Relaxed crystal structures

Zn5Fe18O32 (I-4), relaxed in r2SCAN+U:
{"group": "I-4", "cell": {"a": 8.453, "c": 16.916}, "sites": [["Fe", "2a", 0, 0, 0], ["Fe", "2c", 0, 0.5, 0.25], ["Zn", "2d", 0, 0.5, 0.75], ["Zn", "8g", 0.2514, 0.2511, 0.1246], ["Fe", "8g", 0.8723, 0.3772, 0.0614], ["Fe", "8g", 0.1279, 0.3763, 0.9379], ["Fe", "8g", 0.8756, 0.1235, 0.1879], ["Fe", "8g", 0.8793, 0.1265, 0.6854], ["O", "8g", 0.1288, 0.1276, 0.9344], ["O", "8g", 0.124, 0.6346, 0.1848], ["O", "8g", 0.1393, 0.633, 0.6838], ["O", "8g", 0.1452, 0.1482, 0.4261], ["O", "8g", 0.3841, 0.3861, 0.1931], ["O", "8g", 0.1153, 0.1152, 0.1929], ["O", "8g", 0.3846, 0.1142, 0.058], ["O", "8g", 0.1142, 0.3839, 0.0575]]}

ZnFe4SiO8 (Imm2), relaxed in r2SCAN+U:
{"group": "Imm2", "cell": {"a": 5.843, "b": 5.942, "c": 8.382}, "sites": [["Zn", "2a", 0, 0, 0], ["Si", "2b", 0, 0.5, 0.7393], ["Fe", "4c", 0.2523, 0, 0.6174], ["Fe", "4d", 0, 0.2572, 0.3658], ["O", "4c", 0.266, 0, 0.3556], ["O", "4d", 0, 0.271, 0.625], ["O", "4c", 0.2702, 0, 0.8669], ["O", "4d", 0, 0.2617, 0.1339]]}

Mg3Fe9O16 (P1), relaxed in r2SCAN+U:
{"group": "P1", "cell": {"a": 5.944, "b": 5.98, "c": 8.393, "alpha": 90, "beta": 89.84, "gamma": 90}, "sites": [["Fe", "1a", 0, 0.2475, 0], ["Fe", "1a", 0.0043, 0.7538, 0.4988], ["Mg", "1a", 0.7525, 0.0025, 0.2461], ["Mg", "1a", 0.2494, -0.0004, 0.7501], ["Fe", "1a", 0.5006, 0.2442, 0.0015], ["Fe", "1a", 0.4968, 0.7537, 0.4986], ["Fe", "1a", 0.7529, 0.4939, 0.2458], ["Fe", "1a", 0.2495, 0.5005, 0.7506], ["Mg", "1a", 0.2491, 0.2502, 0.3717], ["Fe", "1a", 0.7515, 0.2505, 0.6252], ["Fe", "1a", 0.7463, 0.7499, 0.8724], ["Fe", "1a", 0.2552, 0.7502, 0.1255], ["O", "1a", 0.0131, 0.2566, 0.7528], ["O", "1a", 0.9795, 0.2562, 0.2399], ["O", "1a", 0.99, 0.7454, 0.2577], ["O", "1a", 0.0106, 0.7441, 0.7421], ["O", "1a", 0.7394, 0.0076, -0.0026], ["O", "1a", 0.2611, 0.0072, 0.9964], ["O", "1a", 0.2501, 0.9772, 0.5062], ["O", "1a", 0.7508, 0.984, 0.4991], ["O", "1a", 0.2602, 0.4973, 0.9891], ["O", "1a", 0.74, 0.4974, 0.0057], ["O", "1a", 0.7505, 0.513, 0.4931], ["O", "1a", 0.2503, 0.5203, 0.511], ["O", "1a", 0.5193, 0.2552, 0.2362], ["O", "1a", 0.4886, 0.2562, 0.756], ["O", "1a", 0.4883, 0.7442, 0.739], ["O", "1a", 0.5142, 0.7453, 0.2604]]}

Zn2Fe7O12 (Imm2), relaxed in r2SCAN+U:
{"group": "Imm2", "cell": {"a": 17.904, "b": 5.968, "c": 8.519}, "sites": [["Zn", "2a", 0, 0, 0], ["Zn", "4c", 0.3335, 0, -0.0004], ["Zn", "2b", 0, 0.5, 0.2496], ["Fe", "4c", 0.1662, 0, 0.7498], ["Fe", "4c", 0.0831, 0, 0.3733], ["Fe", "4c", 0.2505, 0, 0.3749], ["Fe", "4c", 0.4169, 0, 0.376], ["Fe", "4d", 0, 0.2502, 0.6234], ["Fe", "8e", 0.3332, 0.2492, 0.6255], ["O", "4c", 0.0898, 0, 0.1349], ["O", "4c", 0.244, 0, 0.1359], ["O", "4c", 0.4229, 0, 0.1357], ["O", "4d", 0, 0.2681, 0.8635], ["O", "8e", 0.3331, 0.2688, 0.8643], ["O", "4c", 0.0767, 0, 0.6109], ["O", "4c", 0.2563, 0, 0.6127], ["O", "4c", 0.4105, 0, 0.615], ["O", "4d", 0, 0.2315, 0.3843], ["O", "8e", 0.3337, 0.2306, 0.3879]]}

Zn2Fe7O12 (Cm), relaxed in r2SCAN+U:
{"group": "Cm", "cell": {"a": 10.325, "b": 17.895, "c": 5.971, "beta": 124.96}, "sites": [["Zn", "4b", 0, 0.1672, 0], ["Zn", "4b", 0.2484, 0.3324, 0.2453], ["Fe", "2a", 0.2491, 0, 0.2542], ["Fe", "2a", 0.5069, 0, 0.0102], ["Fe", "2a", 0.8757, 0, 0.1283], ["Fe", "2a", 0.8842, 0, 0.6283], ["Fe", "4b", 0.1238, 0.2485, 0.6226], ["Fe", "4b", 0.1245, 0.0832, 0.6273], ["Fe", "4b", 0.1289, 0.4153, 0.6276], ["Fe", "4b", 0.3716, 0.1657, 0.6245], ["Fe", "4b", 0.3745, 0.1671, 0.1247], ["O", "2a", 0.1177, 0, 0.3796], ["O", "2a", 0.1185, 0, 0.8751], ["O", "2a", 0.6293, 0, 0.8629], ["O", "2a", 0.6295, 0, 0.3984], ["O", "4b", 0.1135, 0.3333, 0.8395], ["O", "4b", 0.1141, 0.334, 0.3851], ["O", "4b", 0.138, 0.1675, 0.8709], ["O", "4b", 0.1377, 0.1699, 0.3995], ["O", "4b", 0.363, 0.4231, 0.8634], ["O", "4b", 0.3656, 0.2424, 0.8658], ["O", "4b", 0.3748, 0.4244, 0.3727], ["O", "4b", 0.3812, 0.0871, 0.8832], ["O", "4b", 0.3816, 0.0867, 0.3831], ["O", "4b", 0.3861, 0.2427, 0.3853]]}

Zn2Fe7O12 (C2/m), relaxed in r2SCAN+U:
{"group": "C2/m", "cell": {"a": 10.272, "b": 17.927, "c": 5.949, "beta": 125.1}, "sites": [["Zn", "8j", 0.2456, 0.418, 0.999], ["Fe", "2a", 0, 0, 0], ["Fe", "2c", 0, 0, 0.5], ["Fe", "4e", 0.25, 0.25, 0], ["Fe", "4g", 0, 0.3342, 0], ["Fe", "4h", 0, 0.3348, 0.5], ["Fe", "4i", 0.3709, 0, 0.6147], ["Fe", "8j", 0.1255, 0.1665, 0.3787], ["O", "4i", 0.2359, 0, 0.225], ["O", "4i", 0.2386, 0, 0.7432], ["O", "8j", 0.0006, 0.0781, 0.2511], ["O", "8j", 0.0023, 0.413, 0.264], ["O", "8j", 0.0094, 0.2512, 0.7506], ["O", "8j", 0.2419, 0.3298, 0.751], ["O", "8j", 0.2444, 0.3305, 0.2326]]}

Zn7Fe22O40 (P1), relaxed in r2SCAN+U:
{"group": "P1", "cell": {"a": 10.334, "b": 10.272, "c": 8.436, "alpha": 66.27, "beta": 66.07, "gamma": 80.86}, "sites": [["Fe", "1a", 0, 0, 0], ["Fe", "1a", 0.2007, 0.5987, 0.6058], ["Fe", "1a", 0.3966, 0.1965, 0.2016], ["Zn", "1a", 0.599, 0.7987, 0.8011], ["Zn", "1a", 0.8034, 0.4001, 0.3991], ["Zn", "1a", 0.1014, 0.2972, 0.0513], ["Zn", "1a", 0.2982, 0.8949, 0.6459], ["Zn", "1a", 0.5003, 0.4943, 0.2509], ["Zn", "1a", 0.6959, 0.0931, 0.8516], ["Zn", "1a", 0.896, 0.6942, 0.4533], ["Fe", "1a", 0.4478, 0.3439, 0.7309], ["Fe", "1a", 0.6454, 0.9445, 0.3251], ["Fe", "1a", 0.8514, 0.5467, 0.9279], ["Fe", "1a", 0.0504, 0.1482, 0.5193], ["Fe", "1a", 0.3464, 0.5607, 0.9355], ["Fe", "1a", 0.5496, 0.1462, 0.529], ["Fe", "1a", 0.7482, 0.7459, 0.1263], ["Fe", "1a", 0.9477, 0.3476, 0.7242], ["Fe", "1a", 0.1484, 0.9372, 0.3223], ["Fe", "1a", 0.0565, 0.6532, 0.0336], ["Fe", "1a", 0.2514, 0.2465, 0.6266], ["Fe", "1a", 0.4438, 0.8379, 0.2217], ["Fe", "1a", 0.6484, 0.4461, 0.8269], ["Fe", "1a", 0.8495, 0.0475, 0.4256], ["Fe", "1a", 0.153, 0.4624, 0.32], ["Fe", "1a", 0.3455, 0.0336, 0.9283], ["Fe", "1a", 0.5477, 0.6462, 0.5273], ["Fe", "1a", 0.7502, 0.2484, 0.1239], ["Fe", "1a", 0.9507, 0.8477, 0.7235], ["O", "1a", 0.154, 0.4596, 0.0789], ["O", "1a", 0.3524, 0.0578, 0.6749], ["O", "1a", 0.5539, 0.6557, 0.2788], ["O", "1a", 0.7534, 0.2562, 0.8784], ["O", "1a", 0.9505, 0.8581, 0.4781], ["O", "1a", 0.2613, 0.2428, 0.8608], ["O", "1a", 0.4626, 0.8426, 0.4591], ["O", "1a", 0.663, 0.4412, 0.0618], ["O", "1a", 0.8601, 0.043, 0.6615], ["O", "1a", 0.0457, 0.6338, 0.2741], ["O", "1a", 0.9391, 0.3491, 0.9693], ["O", "1a", 0.1345, 0.9533, 0.5681], ["O", "1a", 0.3439, 0.5308, 0.1755], ["O", "1a", 0.5366, 0.1508, 0.7688], ["O", "1a", 0.7358, 0.7511, 0.3699], ["O", "1a", 0.0441, 0.1356, 0.2937], ["O", "1a", 0.2426, 0.7323, 0.8728], ["O", "1a", 0.446, 0.333, 0.4953], ["O", "1a", 0.6461, 0.9341, 0.0943], ["O", "1a", 0.8443, 0.533, 0.6966], ["O", "1a", 0.947, 0.8431, 0.9726], ["O", "1a", 0.8403, 0.0504, 0.1825], ["O", "1a", 0.1487, 0.9638, 0.0784], ["O", "1a", 0.0528, 0.1558, 0.7629], ["O", "1a", 0.1481, 0.4388, 0.5788], ["O", "1a", 0.0393, 0.6498, 0.7833], ["O", "1a", 0.3589, 0.5405, 0.6801], ["O", "1a", 0.2516, 0.7586, 0.3877], ["O", "1a", 0.3438, 0.0383, 0.1763], ["O", "1a", 0.2424, 0.2449, 0.3892], ["O", "1a", 0.5555, 0.1452, 0.277], ["O", "1a", 0.4533, 0.3492, 0.9653], ["O", "1a", 0.5467, 0.634, 0.7738], ["O", "1a", 0.4505, 0.8616, 0.9818], ["O", "1a", 0.7639, 0.7433, 0.8803], ["O", "1a", 0.6538, 0.9602, 0.5526], ["O", "1a", 0.7456, 0.2358, 0.3711], ["O", "1a", 0.637, 0.4497, 0.5915], ["O", "1a", 0.9638, 0.3408, 0.4848], ["O", "1a", 0.8538, 0.5608, 0.1552]]}
